Relaxed structures from a DFT study of N on C's site at the C core of the Lomer edge dislocation in SiC (F-43m)

They can include metastable forms and reference structures, such as a clean host or a free molecule. Learned potentials proposed many of the starting structures, and made any amorphous part.

The defect in the dipole's cell (C279NSi280, charge +1), relaxed in r2SCAN:
560
Lattice="15.3561 -15.482 -1.5404 15.3562 15.482 1.5401 0 0 12.3218" pbc="T T T"
Si 15.315 -13.821 0.001
C 13.912 -12.655 0
C 16.965 -12.727 0
Si 15.747 -9.398 0
Si 18.827 -9.444 0
Si 12.738 -9.317 0
Si 9.729 -9.201 0.001
C 20.431 -8.354 0
C 14.276 -8.266 0
C 17.312 -8.306 0
C 8.187 -8.195 0
C 11.27 -8.207 0
Si 6.649 -5.16 0
Si 9.726 -5.159 0
Si 12.734 -5.071 0
Si 15.73 -4.989 0
Si 18.817 -4.952 0
Si 21.962 -4.885 0
Si 25.12 -4.882 0
C 8.187 -4.176 0
C 5.177 -4.058 0
C 11.197 -4.058 0
C 14.164 -3.906 0
C 17.215 -3.861 0
C 20.338 -3.792 0
C 26.745 -3.785 0
C 23.541 -3.691 0
Si 7.037 -1.038 0
Si 9.338 -1.038 0
Si 4.176 -0.677 0
Si 12.2 -0.677 0
Si 1.124 -0.584 0
Si 15.254 -0.584 0
Si 18.364 -0.52 0
Si 28.734 -0.519 0
Si 21.563 -0.392 0
Si 25.569 -0.363 0
C 15.066 -14.907 1.541
Si 14.075 -11.565 1.541
Si 17.123 -11.633 1.541
C 18.758 -10.562 1.54
C 15.662 -10.492 1.54
C 12.675 -10.378 1.537
Si 8.187 -7.18 1.541
Si 11.272 -7.184 1.541
Si 14.286 -7.196 1.54
Si 17.323 -7.194 1.54
Si 20.433 -7.207 1.54
Si 23.543 -7.21 1.54
C 6.64 -6.176 1.54
C 9.734 -6.176 1.54
C 12.777 -6.118 1.54
C 15.787 -6.083 1.54
C 18.866 -6.076 1.54
C 21.987 -6.036 1.54
Si 8.187 -3.173 1.54
Si 5.25 -3.016 1.54
Si 11.124 -3.015 1.54
Si 14.04 -2.821 1.54
Si 17.094 -2.76 1.54
Si 20.25 -2.673 1.541
Si 26.835 -2.662 1.536
Si 23.532 -2.542 1.54
C 6.771 -2.048 1.54
C 9.604 -2.048 1.54
C 3.928 -1.758 1.54
C 12.446 -1.758 1.54
C 15.466 -1.671 1.54
C 18.561 -1.613 1.541
C 28.527 -1.609 1.54
C 21.773 -1.484 1.542
C 25.306 -1.45 1.53
Si 6.234 1.435 1.54
Si 10.143 1.434 1.54
Si 3.047 1.597 1.541
Si 13.329 1.597 1.54
Si 16.419 1.66 1.541
Si 19.439 1.755 1.543
Si 27.656 1.756 1.547
C 8.187 2.409 1.54
C 4.777 2.654 1.54
C 11.597 2.655 1.54
C 14.766 2.756 1.54
C 17.82 2.827 1.54
C 20.704 3.046 1.537
C 26.383 3.038 1.531
C 23.547 3.314 1.528
Si 6.621 5.943 1.54
Si 9.753 5.944 1.54
Si 12.904 6.038 1.54
Si 15.983 6.085 1.54
Si 18.992 6.164 1.54
Si 22.001 6.279 1.541
C 8.187 7.11 1.54
C 11.299 7.129 1.54
C 14.417 7.178 1.54
C 17.455 7.217 1.54
C 20.46 7.274 1.54
Si 18.996 10.411 1.541
Si 12.911 10.534 1.54
Si 16 10.493 1.54
C 14.515 11.623 1.54
C 17.566 11.576 1.54
Si 22.25 2.087 1.557
Si 24.833 2.103 1.566
Si 15.317 -13.82 3.081
C 13.916 -12.654 3.081
C 16.968 -12.726 3.081
Si 15.747 -9.398 3.08
Si 18.827 -9.444 3.081
Si 12.737 -9.319 3.08
Si 9.729 -9.206 3.081
C 20.431 -8.354 3.081
C 14.275 -8.267 3.08
C 17.312 -8.306 3.08
C 8.187 -8.197 3.08
C 11.269 -8.21 3.08
Si 6.649 -5.16 3.081
Si 9.726 -5.16 3.081
Si 12.734 -5.071 3.081
Si 15.73 -4.99 3.08
Si 18.817 -4.951 3.081
Si 21.963 -4.883 3.08
Si 25.12 -4.88 3.08
C 8.187 -4.177 3.081
C 5.178 -4.059 3.081
C 11.197 -4.059 3.081
C 14.164 -3.907 3.081
C 17.214 -3.861 3.08
C 20.338 -3.792 3.081
C 26.743 -3.782 3.077
C 23.543 -3.689 3.08
Si 7.038 -1.038 3.081
Si 9.338 -1.038 3.081
Si 4.178 -0.677 3.081
Si 12.198 -0.677 3.081
Si 1.127 -0.583 3.081
Si 15.249 -0.584 3.081
Si 18.352 -0.517 3.082
Si 28.738 -0.516 3.083
Si 21.542 -0.369 3.084
Si 25.547 -0.364 3.086
C 5.896 0.377 3.081
C 10.479 0.377 3.081
C 2.797 0.514 3.081
C 13.578 0.514 3.081
C 16.666 0.575 3.081
C 19.762 0.671 3.081
C 27.326 0.673 3.082
C 22.723 1.064 3.08
C 24.357 1.061 3.061
Si 8.187 3.576 3.081
Si 4.907 3.76 3.081
Si 11.468 3.76 3.081
Si 14.608 3.849 3.081
Si 17.657 3.917 3.081
Si 20.607 4.101 3.082
Si 26.478 4.102 3.083
Si 23.545 4.289 3.083
C 6.595 4.782 3.08
C 9.779 4.782 3.08
C 12.972 4.921 3.081
C 16.068 4.991 3.08
C 19.055 5.106 3.08
C 22.015 5.265 3.077
C 25.073 5.266 3.078
Si 11.296 8.277 3.08
Si 14.406 8.289 3.08
Si 17.444 8.286 3.081
Si 20.458 8.297 3.081
C 9.742 9.448 3.08
C 12.863 9.409 3.08
C 15.943 9.4 3.08
C 18.953 9.364 3.081
Si 14.638 12.723 3.081
Si 17.691 12.66 3.081
C 16.265 13.812 3.081
C 15.067 -14.907 4.621
Si 14.076 -11.564 4.621
Si 17.124 -11.633 4.621
C 18.759 -10.562 4.621
C 15.664 -10.491 4.621
C 12.677 -10.376 4.621
Si 8.187 -7.182 4.621
Si 11.272 -7.186 4.621
Si 14.286 -7.197 4.621
Si 17.323 -7.194 4.621
Si 20.433 -7.206 4.621
Si 23.543 -7.209 4.621
C 6.641 -6.177 4.621
C 9.734 -6.177 4.621
C 12.777 -6.119 4.621
C 15.786 -6.084 4.621
C 18.866 -6.076 4.621
C 21.988 -6.035 4.621
Si 8.187 -3.173 4.621
Si 5.251 -3.016 4.621
Si 11.124 -3.015 4.621
Si 14.04 -2.822 4.621
Si 17.093 -2.76 4.621
Si 20.251 -2.669 4.621
Si 26.834 -2.665 4.621
Si 23.54 -2.538 4.621
C 6.771 -2.048 4.621
C 9.603 -2.048 4.621
C 3.929 -1.758 4.621
C 12.446 -1.758 4.621
C 15.464 -1.671 4.621
C 18.558 -1.612 4.621
C 28.529 -1.61 4.621
C 21.769 -1.48 4.621
C 25.317 -1.477 4.619
Si 6.235 1.435 4.621
Si 10.141 1.435 4.621
Si 3.049 1.597 4.621
Si 13.327 1.597 4.621
Si 16.416 1.661 4.621
Si 19.435 1.757 4.622
Si 27.654 1.759 4.624
Si 22.252 2.084 4.625
Si 24.835 2.088 4.621
C 8.187 2.409 4.621
C 4.779 2.655 4.621
C 11.596 2.655 4.621
C 14.763 2.756 4.621
C 17.815 2.828 4.621
C 20.701 3.046 4.62
C 26.387 3.046 4.619
C 23.544 3.318 4.618
Si 6.621 5.944 4.621
Si 9.753 5.944 4.621
Si 12.903 6.039 4.621
Si 15.983 6.085 4.621
Si 18.993 6.163 4.621
Si 22.003 6.274 4.62
C 8.187 7.111 4.621
C 11.299 7.13 4.621
C 14.417 7.178 4.621
C 17.455 7.217 4.62
C 20.462 7.272 4.62
Si 18.997 10.411 4.621
Si 12.91 10.536 4.619
Si 16 10.493 4.621
C 14.515 11.624 4.62
C 17.566 11.576 4.621
Si 15.317 -13.82 6.16
C 13.916 -12.654 6.161
C 16.968 -12.726 6.161
Si 15.747 -9.398 6.161
Si 18.827 -9.444 6.161
Si 12.737 -9.319 6.161
Si 9.729 -9.206 6.161
C 20.431 -8.354 6.161
C 14.275 -8.267 6.162
C 17.312 -8.306 6.161
C 8.187 -8.197 6.162
C 11.269 -8.209 6.162
Si 6.649 -5.16 6.161
Si 9.726 -5.16 6.161
Si 12.734 -5.071 6.161
Si 15.73 -4.99 6.161
Si 18.818 -4.95 6.161
Si 21.964 -4.881 6.161
Si 25.121 -4.88 6.161
C 8.187 -4.177 6.161
C 5.178 -4.059 6.161
C 11.197 -4.059 6.161
C 14.164 -3.907 6.161
C 17.214 -3.861 6.161
C 20.338 -3.791 6.161
C 26.747 -3.788 6.161
C 23.543 -3.69 6.161
Si 7.038 -1.039 6.161
Si 9.337 -1.038 6.161
Si 4.178 -0.677 6.161
Si 12.197 -0.677 6.161
Si 1.127 -0.583 6.161
Si 15.248 -0.584 6.161
Si 18.351 -0.517 6.161
Si 28.737 -0.515 6.161
Si 21.544 -0.367 6.161
Si 25.542 -0.365 6.161
C 5.896 0.377 6.161
C 10.479 0.377 6.161
C 2.798 0.514 6.161
C 13.577 0.514 6.161
C 16.665 0.575 6.161
C 19.761 0.671 6.161
C 27.327 0.673 6.161
C 22.724 1.065 6.161
C 24.36 1.065 6.161
Si 8.187 3.576 6.161
Si 4.907 3.76 6.161
Si 11.468 3.76 6.161
Si 14.607 3.85 6.161
Si 17.655 3.918 6.161
Si 20.606 4.1 6.161
Si 26.48 4.101 6.161
Si 23.543 4.287 6.161
C 6.596 4.783 6.161
C 9.779 4.783 6.161
C 12.971 4.921 6.161
C 16.067 4.992 6.161
C 19.053 5.107 6.161
C 22.014 5.266 6.161
C 25.073 5.266 6.161
Si 11.296 8.278 6.161
Si 14.406 8.29 6.16
Si 17.444 8.286 6.161
Si 20.459 8.295 6.161
C 9.742 9.449 6.16
C 12.862 9.411 6.16
C 15.943 9.4 6.161
C 18.954 9.362 6.161
Si 14.638 12.723 6.161
Si 17.692 12.66 6.161
C 16.267 13.812 6.161
C 15.066 -14.907 7.701
Si 14.075 -11.565 7.7
Si 17.123 -11.633 7.701
C 18.758 -10.562 7.701
C 15.662 -10.492 7.702
C 12.676 -10.378 7.704
Si 8.187 -7.18 7.701
Si 11.272 -7.184 7.701
Si 14.286 -7.196 7.701
Si 17.324 -7.194 7.701
Si 20.433 -7.206 7.701
Si 23.543 -7.209 7.701
C 6.64 -6.176 7.701
C 9.734 -6.176 7.701
C 12.777 -6.118 7.701
C 15.787 -6.083 7.701
C 18.866 -6.076 7.701
C 21.988 -6.035 7.701
Si 8.187 -3.173 7.701
Si 5.251 -3.016 7.701
Si 11.124 -3.015 7.701
Si 14.04 -2.822 7.701
Si 17.093 -2.76 7.701
Si 20.251 -2.669 7.7
Si 26.834 -2.665 7.701
Si 23.54 -2.538 7.701
C 6.771 -2.048 7.701
C 9.603 -2.048 7.701
C 3.929 -1.758 7.701
C 12.446 -1.758 7.701
C 15.464 -1.671 7.701
C 18.558 -1.612 7.701
C 28.529 -1.61 7.701
C 21.769 -1.48 7.701
C 25.317 -1.477 7.703
Si 6.235 1.435 7.701
Si 10.141 1.435 7.701
Si 3.049 1.597 7.701
Si 13.327 1.597 7.701
Si 16.416 1.661 7.701
Si 19.435 1.757 7.7
Si 27.654 1.759 7.698
Si 22.252 2.084 7.697
Si 24.835 2.088 7.7
C 8.187 2.409 7.701
C 4.779 2.655 7.701
C 11.596 2.655 7.701
C 14.763 2.756 7.701
C 17.815 2.828 7.701
C 20.701 3.046 7.702
C 26.387 3.046 7.703
C 23.544 3.318 7.703
Si 6.622 5.944 7.701
Si 9.753 5.944 7.701
Si 12.903 6.039 7.701
Si 15.983 6.085 7.701
Si 18.993 6.163 7.701
Si 22.003 6.274 7.701
C 8.187 7.111 7.701
C 11.299 7.13 7.701
C 14.416 7.179 7.701
C 17.455 7.217 7.702
C 20.462 7.272 7.702
Si 18.997 10.41 7.701
Si 12.911 10.535 7.701
Si 16 10.493 7.701
C 14.516 11.623 7.701
C 17.567 11.576 7.701
Si 15.315 -13.821 9.24
C 13.912 -12.656 9.242
C 16.965 -12.727 9.241
Si 15.747 -9.398 9.241
Si 18.827 -9.444 9.241
Si 12.738 -9.317 9.241
Si 9.729 -9.201 9.241
C 20.431 -8.354 9.241
C 14.276 -8.266 9.242
C 17.312 -8.306 9.241
C 8.187 -8.195 9.242
C 11.27 -8.207 9.241
Si 6.649 -5.16 9.241
Si 9.726 -5.16 9.241
Si 12.734 -5.071 9.241
Si 15.73 -4.989 9.241
Si 18.818 -4.951 9.241
Si 21.963 -4.883 9.241
Si 25.12 -4.88 9.242
C 8.187 -4.176 9.241
C 5.177 -4.058 9.242
C 11.197 -4.058 9.241
C 14.164 -3.906 9.241
C 17.215 -3.861 9.242
C 20.338 -3.792 9.241
C 26.743 -3.782 9.245
C 23.543 -3.689 9.242
Si 7.038 -1.039 9.241
Si 9.338 -1.038 9.241
Si 4.178 -0.677 9.241
Si 12.198 -0.677 9.241
Si 1.127 -0.583 9.241
Si 15.249 -0.584 9.241
Si 18.352 -0.517 9.24
Si 28.738 -0.516 9.239
Si 21.542 -0.369 9.238
Si 25.547 -0.364 9.235
C 5.896 0.377 9.241
C 10.479 0.377 9.242
C 2.797 0.514 9.241
C 13.578 0.514 9.241
C 16.666 0.575 9.241
C 19.762 0.671 9.241
C 27.326 0.673 9.24
C 22.723 1.064 9.242
Si 8.187 3.576 9.242
Si 4.907 3.76 9.241
Si 11.468 3.76 9.242
Si 14.608 3.849 9.242
Si 17.657 3.917 9.241
Si 20.607 4.101 9.24
Si 26.478 4.102 9.238
Si 23.545 4.289 9.239
C 6.596 4.782 9.242
C 9.779 4.783 9.242
C 12.972 4.921 9.242
C 16.068 4.992 9.242
C 19.055 5.106 9.242
C 22.015 5.265 9.245
C 25.073 5.266 9.244
Si 11.296 8.278 9.242
Si 14.406 8.29 9.242
Si 17.444 8.287 9.242
Si 20.458 8.297 9.241
C 9.742 9.449 9.242
C 12.862 9.411 9.243
C 15.943 9.4 9.242
C 18.953 9.364 9.241
Si 14.638 12.723 9.241
Si 17.692 12.66 9.241
C 16.267 13.812 9.241
C 24.357 1.061 9.261
C 15.059 -14.907 10.782
Si 14.075 -11.565 10.782
Si 17.123 -11.633 10.782
C 18.758 -10.562 10.782
C 15.662 -10.492 10.782
C 12.676 -10.376 10.782
Si 8.187 -7.179 10.782
Si 11.273 -7.184 10.782
Si 14.287 -7.195 10.782
Si 17.323 -7.194 10.782
Si 20.433 -7.207 10.781
Si 23.543 -7.21 10.782
C 6.64 -6.176 10.782
C 9.734 -6.176 10.782
C 12.778 -6.118 10.782
C 15.787 -6.083 10.782
C 18.866 -6.076 10.781
C 21.987 -6.036 10.781
Si 8.187 -3.173 10.782
Si 5.25 -3.015 10.782
Si 11.124 -3.015 10.782
Si 14.04 -2.821 10.782
Si 17.094 -2.76 10.782
Si 20.25 -2.673 10.781
Si 26.835 -2.662 10.786
Si 23.532 -2.542 10.782
C 6.771 -2.048 10.782
C 9.604 -2.048 10.782
C 3.928 -1.758 10.782
C 12.447 -1.758 10.782
C 15.466 -1.671 10.782
C 18.562 -1.613 10.781
C 28.527 -1.609 10.782
C 21.773 -1.484 10.779
C 25.306 -1.451 10.792
Si 6.234 1.435 10.782
Si 10.142 1.434 10.782
Si 3.047 1.597 10.782
Si 13.329 1.597 10.782
Si 16.419 1.66 10.781
Si 19.439 1.755 10.779
Si 27.656 1.756 10.775
Si 22.25 2.087 10.765
Si 24.833 2.103 10.755
C 8.187 2.409 10.782
C 4.777 2.654 10.782
C 11.597 2.655 10.782
C 14.766 2.756 10.782
C 17.82 2.827 10.782
C 20.704 3.046 10.784
C 26.383 3.038 10.791
C 23.547 3.314 10.794
Si 6.621 5.944 10.782
Si 9.753 5.944 10.782
Si 12.903 6.039 10.782
Si 15.983 6.085 10.782
Si 18.992 6.164 10.782
Si 22.001 6.279 10.781
C 8.187 7.111 10.782
C 11.299 7.13 10.782
C 14.417 7.178 10.782
C 17.454 7.217 10.782
C 20.46 7.274 10.782
Si 18.996 10.411 10.782
Si 12.91 10.536 10.784
Si 16 10.493 10.782
C 14.515 11.624 10.782
C 17.566 11.576 10.782
C 5.895 0.377 12.322
C 10.48 0.376 12.322
C 2.794 0.514 12.322
C 13.581 0.514 12.322
C 16.674 0.574 12.322
C 19.785 0.672 12.322
C 27.309 0.673 12.322
C 22.74 1.074 12.322
N 24.409 1.095 12.322
Si 8.187 3.576 12.322
Si 4.906 3.76 12.322
Si 11.469 3.76 12.322
Si 14.609 3.849 12.322
Si 17.658 3.917 12.322
Si 20.607 4.103 12.322
Si 26.48 4.109 12.322
Si 23.542 4.301 12.322
C 6.595 4.782 12.322
C 9.779 4.782 12.322
C 12.972 4.921 12.322
C 16.069 4.991 12.322
C 19.055 5.107 12.322
C 22.013 5.27 12.322
C 25.074 5.271 12.322
Si 11.296 8.277 12.322
Si 14.406 8.289 12.322
Si 17.444 8.287 12.322
Si 20.458 8.298 12.322
C 9.742 9.448 12.322
C 12.863 9.409 12.322
C 15.943 9.4 12.322
C 18.953 9.364 12.322
Si 14.637 12.723 12.322
Si 17.691 12.661 12.322
C 16.265 13.812 12.322
